Relaxed structures: amorphous SiO2/HfO2 with an oxide layer of 75% Ba and 25% In

Each slab has the added oxide between SiO2 below and HfO2 above. Learned potentials melted, quenched and relaxed it. DFT then relaxed only its middle, for up to 12 steps.

A slab (Ba6Hf24In2O105Si24), relaxed in r2SCAN:
161
Lattice="10.5 0 0 0 10.5 0 0 0 29" pbc="T T F"
O 3.287 2.171 5.128
O 3.533 9.895 5.072
O 1.272 0.677 5.161
O 3.229 7.18 5.421
O 9.991 2.781 5.515
O 2.45 4.68 5.639
Si 2.821 0.724 5.675
O 5.011 3.895 5.816
O 9.232 0.253 5.864
Si 0.002 1.269 5.922
O 7.404 2.807 5.971
Si 3.462 3.5 6.035
Si 3.416 8.642 6.103
Si 2.376 6.126 6.333
Si 8.826 3.444 6.443
O 8.62 5.064 6.542
O 0.836 6.633 6.495
Si 6.089 3.212 6.819
O 1.993 8.897 6.899
O 4.726 8.61 7.036
O 7.237 9.408 6.99
O 6.768 6.92 7.235
Si 8.752 9.887 7.164
O 3.221 0.674 7.281
O 9.786 8.64 7.336
Si 0.744 7.982 7.425
O 0.48 1.343 7.482
O 5.498 1.942 7.641
O 3.233 3.182 7.634
Si 7.53 5.58 7.658
Si 6.188 8.374 7.653
O 3.021 6.167 7.848
O 6.457 4.384 7.87
O 9.069 2.975 7.985
Si 3.953 1.817 8.183
O 8.807 0.345 8.483
Si 9.789 1.639 8.542
O 1.223 7.716 8.968
O 8.296 5.801 9.09
O 6.085 8.464 9.24
Si 2.499 6.702 9.287
O 3.647 1.76 9.749
O 10.297 1.627 10.034
O 3.732 7.405 10.047
O 1.847 5.51 10.099
Si 5.102 8.214 10.505
O 9.975 4.304 10.596
Si 8.586 5.233 10.578
Ba 1.414 10.053 10.708
O 7.308 4.352 11.095
Si 1.028 4.591 11.126
O 4.635 9.629 11.053
Si 3.492 2.58 11.205
O 1.999 3.312 11.302
O 4.698 3.686 11.269
O 6.02 7.385 11.557
O 8.873 6.364 11.681
O 0.442 8.013 11.884
Ba 8.816 1.98 12.071
Si 6.04 4.042 12.154
O 3.505 1.483 12.323
O 0.739 5.404 12.521
Si 10.232 6.782 12.518
O 0.215 0.659 12.909
In 4.294 10.143 12.971
O 6.543 2.888 13.113
O 5.639 5.359 13.083
Si 5.901 6.984 13.143
O 2.348 9.491 13.132
O 4.766 7.931 13.787
Si 1.21 10.37 13.875
O 9.837 6.864 14.113
O 7.226 7.193 14.08
O 4.759 0.439 14.787
O 2.009 0.944 14.848
O 0.461 9.363 14.889
Ba 2.234 7.353 15.043
Si 8.536 7.06 15.108
Si 3.382 0.523 15.699
Ba 5.44 3.605 15.669
Ba 0.977 3.382 15.843
O 8.503 8.504 15.914
In 9.597 10.32 15.994
O 8.436 5.789 16.077
O 9.124 1.768 16.167
O 3.147 5.229 16.184
Ba 5.87 8.864 16.192
O 3.221 9.49 16.259
O 3.529 1.919 16.494
O 7.266 3.686 17.821
O 2.032 7.284 17.947
O 7.482 0.098 17.952
O 9.827 3.788 17.992
O 4.551 7.289 17.986
O 10.027 10.251 18.004
O 4.704 0.083 18.143
O 2.011 3.608 18.086
O 4.569 3.739 18.149
O 7.226 7.271 18.05
O 2.132 0.303 18.225
Hf 8.491 2.066 18.172
Hf 3.224 5.49 18.18
Hf 8.484 5.499 18.226
O 9.778 7.17 18.159
Hf 3.192 8.995 18.434
Hf 3.248 1.997 18.564
Hf 8.518 8.83 18.552
Hf 0.675 0.205 19.649
Hf 6.002 0.199 19.623
Hf 0.613 3.73 19.623
Hf 5.937 3.731 19.6
Hf 0.676 7.171 19.607
Hf 5.831 7.177 19.605
O 7.046 1.975 19.675
O 7.057 5.43 19.718
O 1.777 5.455 19.719
O 9.721 1.887 19.855
O 1.757 8.934 19.882
O 7.025 8.939 19.926
O 1.752 1.998 20.002
O 9.732 5.409 20.038
O 4.513 5.504 20.008
O 4.564 1.933 20.095
O 4.476 8.889 20.069
O 9.743 8.925 20.14
O 0.389 0.18 21.741
O 5.638 0.19 21.727
O 0.391 3.681 21.744
O 5.639 3.687 21.727
O 0.391 7.184 21.744
O 5.64 7.188 21.724
O 3.111 0.184 21.922
O 8.363 0.193 21.934
O 3.113 3.687 21.925
O 8.365 3.69 21.932
O 3.11 7.187 21.921
O 8.367 7.191 21.933
Hf 4.23 1.936 22.208
Hf 9.481 1.94 22.228
Hf 4.229 5.439 22.208
Hf 9.482 5.439 22.228
Hf 4.229 8.937 22.206
Hf 9.481 8.942 22.227
Hf 1.649 0.182 23.321
Hf 6.89 0.192 23.316
Hf 1.65 3.683 23.323
Hf 6.891 3.691 23.315
Hf 1.649 7.184 23.323
Hf 6.891 7.191 23.312
O 0.358 1.933 23.697
O 2.8 1.933 23.74
O 5.6 1.943 23.684
O 0.354 5.432 23.701
O 2.797 5.438 23.74
O 5.598 5.444 23.682
O 8.038 5.441 23.745
O 0.354 8.94 23.7
O 2.798 8.931 23.74
O 5.598 8.941 23.68
O 8.038 8.943 23.746
O 8.041 1.943 23.75

A slab (Ba6Hf24In2O105Si24), relaxed in r2SCAN:
161
Lattice="10.5 0 0 0 10.5 0 0 0 29" pbc="T T F"
O 6.418 1.572 5.07
O 6.151 4.342 5.096
O 4.098 6.416 5.071
O 1.29 6.825 5.116
O 8.534 3.008 5.243
O 9.166 7.465 5.216
O 7.341 9.453 5.377
O 0.769 2.7 5.642
Si 6.956 3.012 5.64
O 6.619 6.899 5.647
O 4.811 10.078 5.635
O 10.021 4.987 5.705
Si 5.498 5.743 5.704
Si 6.309 0.128 5.83
Si 10.364 6.546 5.846
Si 2.75 7.057 5.81
Si 7.791 7.989 5.93
O 2.774 8.665 6.041
O 2.642 0.963 6.1
Si 9.867 3.431 6.051
Si 3.431 10.082 6.464
Si 2.055 2.389 6.598
O 3.116 3.634 6.619
O 5.06 5.32 7.21
O 2.64 6.227 7.204
O 6.863 2.955 7.273
O 6.517 0.387 7.415
O 10.346 6.828 7.457
O 8.091 8.083 7.538
O 9.66 3.035 7.625
Si 3.524 4.917 7.563
O 3.594 10.123 8.07
O 1.585 2.335 8.157
Si 6.589 1.735 8.3
Si 9.029 7.041 8.377
O 8.13 5.674 8.551
Si 0.384 3.298 8.705
O 0.904 4.771 8.653
O 5.114 2.185 8.835
O 3.696 4.463 9.161
O 7.66 1.727 9.491
O 1.065 9.675 9.462
Si 2.77 9.84 9.481
O 9.722 7.677 9.71
Si 4.905 3.505 9.77
O 6.218 4.396 9.931
Ba 1.732 6.577 9.941
O 8.726 9.971 10.003
Si 7.484 5.41 10.09
O 3.155 0.7 10.317
O 0.021 2.927 10.273
O 3.371 8.576 10.251
Si 10.149 9.178 10.28
Si 7.628 0.533 10.569
O 5.974 0.225 10.697
O 7.079 6.758 10.833
O 8.604 4.622 11.028
Si 4.524 1.031 11.174
O 4.615 2.705 11.186
Si 10.086 4.043 11.418
O 0.558 5.275 11.782
O 0.008 9.066 11.818
O 8.139 0.922 12.022
Ba 5.281 8.235 12.016
O 4.202 0.535 12.637
Ba 1.179 0.817 12.589
O 10.093 3.103 12.769
Ba 8.618 7.049 13.163
Si 8.121 0.77 13.64
O 6.261 6.452 13.847
O 7.24 9.892 13.906
O 4.112 4.915 14.017
O 9.593 0.877 14.237
O 7.458 2.185 14.169
Ba 4.867 2.386 14.331
Ba 1.63 5.128 14.269
Hf 9.216 3.18 14.538
O 9.205 5.043 14.526
O 2.311 2.397 14.563
O 4.792 9.208 14.644
Si 5.27 5.679 14.829
Si 6.3 9.494 15.235
O 1.547 7.363 15.732
Si 1.533 2.072 15.902
O 0.307 3.221 15.93
O 5.939 4.513 15.881
O 4.593 6.772 15.882
In 3.348 8.433 15.868
O 1.172 0.51 16.028
O 6.205 0.387 16.068
O 7.041 8.347 16.078
O 2.12 2.415 17.419
In 5.949 7.269 17.536
Hf 0.961 7.174 17.647
O 2.245 9.045 17.576
O 4.615 2.067 17.696
O 2.013 5.356 17.664
Hf 5.78 3.841 17.806
O 10.018 5.601 17.774
O 10.123 8.907 17.795
O 4.852 9.121 17.785
Hf 0.776 0.077 17.958
Hf 5.903 0.506 18.025
O 10.123 1.875 17.98
O 7.14 2.22 18.133
Hf 0.655 3.837 18.097
O 4.781 5.571 18.056
O 7.251 4.689 18.727
O 7.587 7.38 18.844
O 7.539 10.469 19.094
Hf 8.7 1.824 19.316
Hf 3.298 2.107 19.302
Hf 3.307 5.558 19.343
Hf 8.738 5.676 19.338
O 2.169 7.301 19.306
Hf 8.801 8.906 19.34
Hf 3.469 8.996 19.32
O 2.195 0.35 19.35
O 2.041 3.727 19.606
O 9.745 3.757 19.718
O 9.971 0.177 19.807
O 4.705 0.343 19.773
O 4.66 3.69 19.755
O 4.624 7.345 19.855
O 9.984 7.291 19.876
O 3.506 2.02 21.451
O 8.756 2.02 21.454
O 3.506 5.522 21.451
O 8.756 5.521 21.453
O 3.507 9.02 21.451
O 8.757 9.019 21.453
O 6.035 2.019 21.649
O 6.035 5.519 21.648
O 6.034 9.02 21.648
O 0.784 2.018 21.653
O 0.784 5.517 21.652
O 0.785 9.018 21.65
Hf 4.924 0.271 21.935
Hf 10.173 0.266 21.938
Hf 4.923 3.77 21.934
Hf 10.172 3.767 21.939
Hf 4.922 7.269 21.933
Hf 10.172 7.267 21.939
Hf 2.26 2.017 23.038
Hf 7.509 2.018 23.039
Hf 2.26 5.516 23.038
Hf 7.509 5.519 23.039
Hf 2.261 9.016 23.037
Hf 7.508 9.019 23.038
O 3.557 0.269 23.408
O 8.805 0.268 23.411
O 3.555 3.769 23.407
O 8.805 3.77 23.412
O 3.556 7.27 23.41
O 8.805 7.269 23.413
O 1.115 0.266 23.464
O 6.364 0.27 23.46
O 1.114 3.767 23.466
O 6.364 3.77 23.462
O 1.116 7.267 23.463
O 6.364 7.27 23.46

A slab (Ba6Hf24In2O105Si24), relaxed in r2SCAN:
161
Lattice="10.5 0 0 0 10.5 0 0 0 30" pbc="T T F"
O 5.259 4.156 5.522
O 2.559 4.74 5.453
O 4.433 6.752 5.467
O 10.474 4.151 5.79
Si 4.066 5.213 5.901
O 2.59 8.597 5.899
O 5.955 1.586 6.007
O 5.133 9.379 5.963
O 7.864 3.404 6.2
O 10.284 9.016 6.178
Si 4.122 8.143 6.306
Si 6.244 3.152 6.387
Si 1.242 4.993 6.404
O 0.971 6.608 6.436
O 7.634 10.082 6.464
Si 6.064 0.06 6.621
Si 1.165 8.214 6.607
Si 9.262 3.897 6.865
Si 8.955 9.348 7.103
O 3.843 5.244 7.5
O 9.126 5.378 7.507
O 8.441 7.936 7.677
O 5.896 3.523 7.933
O 4.256 7.725 7.904
O 1.379 4.453 7.956
O 5.434 0.229 8.121
O 9.848 2.943 8.079
O 1.408 8.662 8.14
O 6.817 6.023 8.28
O 9.446 10.3 8.317
Si 8.358 6.497 8.357
Si 3.867 6.323 8.694
Si 6.134 4.733 8.994
Si 0.545 3.571 9.053
O 1.729 2.455 9.447
Si 5.669 0.94 9.532
O 2.519 6.75 9.541
Si 8.805 0.539 9.646
O 7.294 1.195 9.561
Si 1.89 8.276 9.634
O 4.512 2.07 9.689
O 4.873 5.542 9.707
O 9.067 6.475 9.814
O 7.024 4.106 10.157
O 3.132 9.165 10.167
O 9.821 1.551 10.354
Si 3.032 2.352 10.448
O 10.301 4.029 10.405
O 0.655 8.596 10.659
O 8.724 9.862 10.756
O 5.355 10.451 10.818
O 3.112 3.645 11.302
Si 3.813 10.092 11.28
O 2.952 0.961 11.421
Si 9.943 2.768 11.449
Si 9.304 6.308 11.417
Si 9.899 9.106 11.568
Si 7.296 4.151 11.755
O 8.402 2.983 12.026
O 9.032 7.81 11.989
O 7.967 5.604 12.062
O 0.107 5.808 12.18
O 0.42 2.549 12.632
O 6.076 3.927 12.714
O 4.064 9.347 12.704
O 10.303 9.848 12.961
Ba 3.682 4.952 13.117
O 2.227 7.484 13.323
Ba 6.358 1.445 13.422
Ba 7.058 7.625 13.805
Si 3.351 8.457 13.927
In 0.54 6.539 14.043
O 4.097 2.551 14.313
Ba 1.718 1.512 14.364
O 4.519 7.473 14.518
Si 9.626 9.504 14.489
O 8.079 10.01 14.537
O 9.589 7.873 14.591
O 2.801 9.568 14.955
O 1.24 5.244 15.456
O 0.108 10.146 15.605
Si 4.71 2.999 15.738
O 4.912 4.663 15.758
O 6.18 2.313 15.915
O 6.681 7.019 16.234
Hf 4.86 6.559 16.433
In 1.592 8.887 16.534
O 3.635 2.696 16.902
Ba 7.523 4.341 17.017
O 0.279 7.365 17.044
O 3.397 7.811 17.058
O 9.973 3.626 17.289
Hf 0.639 5.303 17.341
Ba 7.027 10.233 17.266
O 9.344 5.949 18.525
O 4.905 6.141 18.492
O 1.716 3.857 18.578
O 1.675 1.246 18.708
O 4.997 1.181 18.714
O 8.945 1.244 18.659
O 1.663 9.012 18.664
Hf 3.398 2.366 18.853
Hf 0.012 2.471 18.905
O 1.724 6.369 18.888
O 8.684 8.961 18.921
O 5.273 8.913 18.998
Hf 3.546 7.814 19.122
Hf 10.34 7.806 19.091
O 7.048 4.212 19.596
O 3.761 3.95 20.117
Hf 5.429 5.263 20.237
O 10.331 3.941 20.297
Hf 1.895 5.021 20.315
Hf 8.714 5.241 20.319
Hf 1.691 10.361 20.315
Hf 5.068 10.445 20.271
Hf 8.878 10.479 20.253
O 0.047 9.22 20.61
O 3.34 9.202 20.597
O 6.979 0.575 20.688
O 3.385 1.253 20.749
O 0.021 1.266 20.756
O 3.52 6.44 20.756
O 7.016 6.445 20.826
O 10.397 6.532 20.788
O 1.732 0.028 22.43
O 5.23 0.028 22.43
O 8.734 0.028 22.431
O 1.73 5.279 22.429
O 5.232 5.279 22.429
O 8.733 5.279 22.428
O 1.732 2.553 22.623
O 5.232 2.554 22.625
O 8.729 2.554 22.622
O 1.731 7.805 22.621
O 5.232 7.805 22.624
O 8.731 7.805 22.622
Hf 3.481 1.439 22.913
Hf 6.98 1.439 22.914
Hf 10.48 1.439 22.912
Hf 3.481 6.69 22.911
Hf 6.981 6.69 22.912
Hf 10.48 6.689 22.911
Hf 1.732 4.025 24.012
Hf 5.232 4.026 24.012
Hf 8.731 4.026 24.012
Hf 1.732 9.275 24.013
Hf 5.232 9.275 24.014
Hf 8.733 9.275 24.014
O 3.481 0.069 24.389
O 6.981 0.068 24.388
O 10.482 0.07 24.388
O 3.482 2.878 24.438
O 6.981 2.877 24.441
O 10.481 2.878 24.435
O 3.48 5.319 24.385
O 6.983 5.319 24.385
O 10.48 5.32 24.385
O 3.481 8.127 24.437
O 6.982 8.127 24.439
O 10.482 8.127 24.437

A slab (Ba6Hf24In2O105Si24), relaxed in r2SCAN:
161
Lattice="10.5 0 0 0 10.5 0 0 0 29" pbc="T T F"
O 8.712 0.802 5.194
O 0.924 1.578 5.309
O 3.072 6.178 5.35
O 3.571 0.845 5.361
O 9.361 3.34 5.436
O 2.744 3.464 5.45
O 8.337 8.736 5.635
O 6.132 10.405 5.592
Si 9.87 1.815 5.773
O 0.664 5.128 5.757
O 8.807 6.131 5.845
O 4.128 8.732 5.82
Si 2.43 1.911 5.878
Si 7.721 10.218 5.937
Si 2.249 4.91 5.998
Si 4.583 10.281 6.119
Si 9.651 4.77 6.18
Si 3.612 7.319 6.406
Si 8.448 7.494 6.676
O 4.711 6.505 7.284
O 9.931 1.533 7.377
O 7.008 7.413 7.37
O 2.352 7.602 7.416
O 2.51 1.845 7.505
O 7.852 10.403 7.55
O 2.392 4.998 7.623
O 4.439 0.126 7.722
O 9.295 4.494 7.752
O 7.606 2.42 8.046
O 9.434 7.773 7.954
O 6.715 4.896 8.134
Si 6.062 6.389 8.144
Si 8.604 1.15 8.231
Si 3.667 1.329 8.523
Si 7.96 3.932 8.505
Si 2.115 6.365 8.454
O 4.771 2.489 8.9
O 0.694 6.42 9.107
Si 9.877 7.232 9.403
O 3.146 6.598 9.631
O 5.723 6.928 9.653
O 3.2 0.567 9.809
O 8.927 0.775 9.771
O 8.367 3.769 10.059
O 8.95 6.139 10.13
Ba 5.965 10.196 10.098
O 0.473 4.163 10.449
O 10.062 8.41 10.486
Si 4.535 2.827 10.563
Si 4.323 7.135 10.575
O 2.944 3.229 10.688
O 0.791 1.638 10.84
Si 9.485 4.714 10.783
O 5.415 4.144 10.962
O 4.31 8.659 11.029
Si 9.785 1.131 11.132
Si 1.442 3.132 11.262
O 4.992 1.607 11.518
O 4.076 6.207 11.872
O 9.01 2.212 12.01
Si 9.896 8.693 12.086
Ba 2.659 10.338 12.093
O 9.887 10.318 12.065
Si 5.134 5.041 12.315
O 9.536 4.941 12.366
O 6.319 6.026 12.802
O 1.421 3.207 12.859
O 8.657 8.054 12.867
O 0.782 8.386 12.874
In 8.176 6.052 13.393
Si 8.398 2.111 13.523
O 4.468 4.213 13.494
O 7.594 0.74 13.7
O 7.418 3.391 13.803
Ba 5.183 1.955 14.172
In 0.371 4.379 14.205
O 1.336 6.241 14.26
Si 1.134 7.814 14.4
O 9.555 2.432 14.659
O 2.643 8.425 14.65
O 3.265 0.407 14.968
O 9.11 5.335 15.061
Ba 3.851 6.069 15.119
Ba 8.183 9.45 15.344
O 0.161 8.427 15.525
Si 3.347 9.496 15.746
Hf 7.947 3.759 15.783
O 4.801 8.762 15.985
O 6.336 4.837 16.12
O 1.237 4.107 16.151
Ba 0.955 1.47 16.357
O 6.867 2.13 16.353
O 2.279 9.592 17.038
O 9.324 3.633 17.367
O 1.729 6.762 17.502
O 9.785 10.111 17.517
O 7.034 10.17 17.597
Hf 0.468 5.133 17.683
O 4.406 6.716 17.718
O 9.7 6.81 17.66
O 6.923 6.961 17.684
O 4.731 3.287 17.765
Hf 0.518 8.457 17.75
O 4.547 10.439 17.822
Hf 5.87 1.464 17.935
Hf 5.77 5.201 17.993
Hf 5.706 8.586 18.004
O 2.189 1.585 18.711
O 2.028 4.768 18.971
Hf 8.532 10.287 19.122
O 7.339 1.696 19.211
Hf 3.316 3.192 19.231
O 7.341 4.87 19.16
Hf 3.021 6.743 19.158
Hf 8.364 6.864 19.175
Hf 3.083 10.313 19.16
Hf 8.718 3.224 19.26
O 1.93 8.579 19.325
O 7.266 8.605 19.491
O 9.893 4.988 19.615
O 4.464 8.505 19.614
O 9.79 8.53 19.586
O 4.564 1.538 19.731
O 9.799 1.531 19.668
O 4.479 5.062 19.688
O 3.375 3.273 21.303
O 8.63 3.292 21.303
O 3.381 6.763 21.309
O 8.633 6.791 21.301
O 3.375 10.286 21.312
O 8.627 10.28 21.311
O 0.652 3.285 21.505
O 5.904 3.283 21.491
O 0.66 6.785 21.502
O 5.906 6.779 21.492
O 0.653 10.282 21.517
O 5.899 10.284 21.506
Hf 4.784 1.534 21.793
Hf 10.041 1.535 21.795
Hf 4.784 5.029 21.787
Hf 10.04 5.037 21.788
Hf 4.792 8.528 21.79
Hf 10.04 8.532 21.8
Hf 2.124 3.281 22.892
Hf 7.369 3.287 22.883
Hf 2.124 6.777 22.894
Hf 7.374 6.782 22.883
Hf 2.125 10.28 22.901
Hf 7.372 10.284 22.891
O 0.973 1.535 23.325
O 3.414 1.534 23.269
O 6.221 1.54 23.316
O 8.66 1.541 23.257
O 0.971 5.035 23.321
O 3.414 5.02 23.263
O 6.219 5.033 23.312
O 8.661 5.041 23.254
O 0.976 8.527 23.331
O 3.416 8.524 23.257
O 6.225 8.53 23.315
O 8.664 8.533 23.267

A slab (Ba6Hf24In2O105Si24), relaxed in r2SCAN:
161
Lattice="10.5 0 0 0 10.5 0 0 0 30" pbc="T T F"
O 4.519 5.859 5.414
O 4.384 8.617 5.516
O 6.736 7.377 5.553
O 4.951 3.143 5.749
O 8.844 5.83 5.891
Si 5.155 7.275 5.937
O 5.227 0.574 5.951
O 8.979 3.137 6.09
O 2.621 10.382 6.203
O 0.638 4.596 6.348
Si 4.517 4.554 6.405
Si 4.161 9.939 6.422
Si 8.043 7.101 6.488
O 8.569 0.456 6.597
Si 9.541 4.578 6.607
O 9.036 8.365 6.55
O 1.422 2.11 6.658
Si 5.426 1.963 6.766
Si 8.461 1.982 7.112
O 3.075 4.313 7.099
Si 1.598 0.597 7.239
Si 1.624 3.633 7.212
O 6.899 2.22 7.331
Si 9.264 9.726 7.386
O 0.322 10.137 7.431
O 5.689 4.797 7.512
O 5.017 7.252 7.564
O 7.51 6.721 7.986
O 4.508 1.939 8.12
O 4.37 9.854 8.062
O 9.303 4.631 8.241
Si 6.006 6.187 8.284
O 9.339 2.092 8.493
O 2.257 0.732 8.717
O 1.1 3.578 8.765
Si 3.866 0.668 8.903
O 8.564 9.489 8.854
Si 10.008 3.449 9.126
O 5.584 6.015 9.819
Si 8.46 9.407 10.439
O 4.209 0.508 10.458
O 9.892 3.682 10.701
O 6.939 9.879 10.796
O 8.575 7.829 10.862
O 9.544 10.28 11.225
Si 5.371 6.362 11.391
O 5.118 7.992 11.518
Si 0.409 3.402 12.003
O 6.872 6.034 12.002
Si 6.114 9.194 12.004
Si 4.019 0.699 12.071
O 0.454 1.795 12.09
O 1.808 4.159 12.065
O 4.223 5.604 12.175
Si 7.999 7.185 12.238
O 4.255 2.225 12.426
Si 9.879 0.654 12.591
O 2.717 10.385 12.584
Ba 6.901 2.999 12.844
O 5.288 10.341 12.771
Ba 1.976 7.041 12.938
O 9.259 6.543 12.978
O 7.221 8.448 12.975
O 9.993 3.953 13.215
O 8.586 1.214 13.31
In 3.469 3.899 13.425
O 0.296 10.193 13.549
Si 9.407 5.23 13.995
Si 1.852 10.49 14.016
O 8.016 4.713 14.503
O 5.118 3.691 14.701
O 2.196 1.324 14.783
O 2.505 5.213 14.763
O 2.203 9.059 14.779
O 0.037 5.929 14.93
O 6.608 6.952 15.706
In 6.314 5.001 15.839
Ba 5.651 9.103 15.756
Si 1.395 5.601 15.885
O 1.795 7.116 16.37
Si 2.025 8.76 16.489
Ba 8.991 1.771 16.558
Ba 9.023 7.644 16.556
Ba 3.559 1.92 16.91
O 0.883 4.529 16.927
O 0.647 9.462 16.945
O 7.639 9.893 16.933
O 3.444 9.407 16.962
O 7.378 3.822 17.084
O 5.523 0.46 18.615
O 9.3 0.514 18.749
O 5.675 5.64 18.749
O 9.199 5.729 18.653
O 2.203 0.488 18.782
O 5.39 3.122 18.803
O 2.346 3.172 18.829
O 9.331 3.178 18.81
O 5.695 8.458 18.76
O 2.314 5.673 18.888
O 2.146 8.424 18.886
O 9.188 8.488 18.872
Hf 7.492 4.467 19.017
Hf 7.396 9.801 18.961
Hf 0.507 4.537 19.055
Hf 3.912 9.695 19.134
Hf 0.465 9.772 19.141
Hf 3.979 4.563 19.373
Hf 5.64 1.823 20.305
Hf 9.224 1.856 20.346
Hf 5.76 7.121 20.31
Hf 9.177 7.097 20.342
O 7.413 0.764 20.391
Hf 2.19 1.844 20.384
Hf 2.198 7.087 20.376
O 0.424 5.977 20.51
O 7.466 5.978 20.505
O 0.458 0.722 20.623
O 3.935 0.7 20.588
O 7.431 3.255 20.696
O 4.021 6.01 20.739
O 7.423 8.515 20.749
O 0.505 3.274 20.761
O 0.44 8.503 20.795
O 3.96 8.498 20.771
O 3.93 3.244 20.899
O 2.207 2.111 22.482
O 5.699 2.109 22.483
O 9.194 2.108 22.484
O 2.204 7.367 22.457
O 5.697 7.362 22.461
O 9.195 7.364 22.458
O 2.204 4.637 22.667
O 5.699 4.635 22.677
O 9.2 4.634 22.673
O 2.206 9.894 22.655
O 5.709 9.892 22.658
O 9.204 9.892 22.656
Hf 0.454 8.777 22.936
Hf 3.955 8.775 22.937
Hf 7.454 8.774 22.94
Hf 0.452 3.523 22.965
Hf 3.951 3.519 22.969
Hf 7.449 3.521 22.97
Hf 2.203 6.115 24.046
Hf 9.201 6.115 24.048
Hf 2.207 0.853 24.059
Hf 5.706 0.853 24.062
Hf 9.204 0.853 24.061
Hf 5.699 6.115 24.053
O 0.453 2.148 24.434
O 3.953 2.147 24.444
O 7.449 2.149 24.445
O 0.451 7.407 24.407
O 3.949 7.407 24.415
O 7.449 7.407 24.416
O 0.453 4.967 24.482
O 3.948 4.965 24.489
O 7.452 4.968 24.488
O 0.456 10.205 24.474
O 3.957 10.203 24.474
O 7.458 10.204 24.479

A slab (Ba6Hf24In2O105Si24), relaxed in r2SCAN:
161
Lattice="10.5 0 0 0 10.5 0 0 0 29" pbc="T T F"
O 7.79 6.24 5.049
O 10.41 6.859 5.039
O 4.939 6.402 5.1
O 6.233 4.165 5.274
O 9.533 4.225 5.379
O 2.525 7.428 5.424
O 0.733 9.463 5.41
O 2.498 0.951 5.589
Si 6.339 5.727 5.604
Si 9.263 5.832 5.631
O 10.414 1.648 5.695
O 7.831 2.153 5.671
O 5.089 1.95 5.833
Si 0.988 7.881 5.759
Si 1.001 0.464 6.037
Si 6.422 2.822 6.141
Si 9.294 2.764 6.105
Si 3.802 6.824 6.216
Si 3.625 1.691 6.5
O 2.949 3.075 6.987
O 3.467 5.588 7.249
O 6.349 5.993 7.211
O 4.55 7.909 7.181
O 9.305 6.053 7.256
O 0.857 7.606 7.362
O 0.977 0.293 7.642
O 1.061 4.887 7.598
O 3.947 0.714 7.734
O 9.174 3.035 7.728
O 6.599 3.22 7.728
O 7.126 8.416 7.685
Si 2.572 4.368 7.861
Si 5.906 7.375 7.916
Si 0.24 6.236 7.991
O 9.079 9.995 8.374
O 6.504 0.295 8.479
Si 7.905 3.385 8.705
Si 7.565 9.588 8.704
Si 10.471 0.204 8.923
Si 4.925 0.487 8.988
O 7.822 4.917 9.2
O 3.039 4.017 9.369
O 5.866 6.854 9.464
O 0.284 6.406 9.587
O 10.052 1.519 9.782
O 4.41 9.643 9.782
O 4.765 1.861 9.855
O 7.824 2.531 10.047
O 0.918 10.061 10.08
Si 6.846 5.749 10.17
O 7.6 9.063 10.24
Si 3.505 2.788 10.338
O 2.235 1.825 10.488
O 2.316 7.875 10.499
Si 0.868 7.179 10.907
Si 9.081 2.061 10.972
Si 3.536 8.873 10.966
O 6.017 4.794 11.14
O 7.943 6.555 11.059
Si 1.625 0.525 11.221
Si 8.367 8.098 11.279
O 10.004 8.163 11.271
O 3.912 3.439 11.765
O 2.82 10.081 11.816
O 8.381 0.916 11.95
O 9.714 3.21 11.91
O 4.521 8.109 11.98
O 1.053 6.308 12.216
Si 5.407 3.851 12.32
O 0.709 0.93 12.452
O 6.306 2.518 12.465
O 7.863 8.407 12.778
Si 7.341 1.463 13.128
Ba 9.276 5.489 13.31
In 5.895 8.874 13.279
O 5.25 4.592 13.709
O 6.498 0.27 13.788
In 10.458 2.416 13.791
Ba 10.047 9.488 13.76
Ba 3.049 5.896 13.985
O 8.274 2.256 14.191
O 0.79 3.995 14.927
O 4.917 8.171 14.94
O 10.198 7.354 14.972
O 0.14 0.929 15.188
O 7.308 6.372 15.329
Ba 6.746 3.658 15.831
O 9.061 4.835 16.13
O 4.345 5.622 16.337
Hf 9.081 6.817 16.407
Hf 5.805 7.087 16.4
Ba 3.71 10.151 16.358
Hf 0.295 4.171 16.941
Hf 0.001 0.952 17.147
O 7.757 8.074 17.276
O 1.425 2.432 17.366
O 1.364 10.033 17.358
O 9.401 2.775 17.643
O 5.598 0.637 17.702
O 5.269 8.609 17.701
O 8.738 0.278 17.911
O 5.205 3.24 17.871
O 10.391 6.129 17.933
O 2.489 7.835 17.983
O 1.996 4.702 18.221
Hf 4.098 4.852 18.224
Hf 7.01 9.799 18.318
O 5.818 6.088 18.377
O 3.2 0.981 19.169
Hf 1.628 6.739 19.221
Hf 5.184 1.834 19.296
Hf 1.774 9.877 19.281
O 0.414 0.948 19.402
Hf 1.795 2.63 19.384
Hf 8.718 1.994 19.476
Ba 8.234 5.933 19.511
Hf 4.931 7.631 19.466
O 3.587 6.129 19.741
O 7.029 0.824 19.768
O 0.456 8.449 19.841
O 3.657 3.389 19.897
O 7.331 3.401 19.869
O 6.807 8.509 19.897
O 10.489 3.465 19.954
O 3.481 8.889 20.026
O 1.823 2.104 21.569
O 5.32 2.103 21.569
O 8.821 2.104 21.57
O 1.819 7.354 21.57
O 5.322 7.354 21.572
O 8.821 7.354 21.572
O 1.825 4.629 21.762
O 5.321 4.629 21.765
O 8.822 4.627 21.768
O 1.823 9.879 21.765
O 5.324 9.878 21.764
O 8.821 9.878 21.769
Hf 0.073 3.515 22.053
Hf 3.572 3.515 22.054
Hf 7.071 3.515 22.053
Hf 0.072 8.764 22.056
Hf 3.572 8.766 22.054
Hf 7.072 8.765 22.058
Hf 5.323 0.85 23.152
Hf 1.823 0.851 23.152
Hf 8.822 0.85 23.154
Hf 1.824 6.099 23.152
Hf 5.322 6.1 23.154
Hf 8.823 6.099 23.154
O 0.073 2.141 23.523
O 3.572 2.143 23.525
O 7.068 2.142 23.524
O 0.072 7.389 23.527
O 3.568 7.393 23.524
O 7.071 7.392 23.529
O 0.075 4.95 23.578
O 3.573 4.952 23.581
O 7.07 4.953 23.578
O 0.073 10.202 23.579
O 3.573 10.203 23.578
O 7.071 10.202 23.583
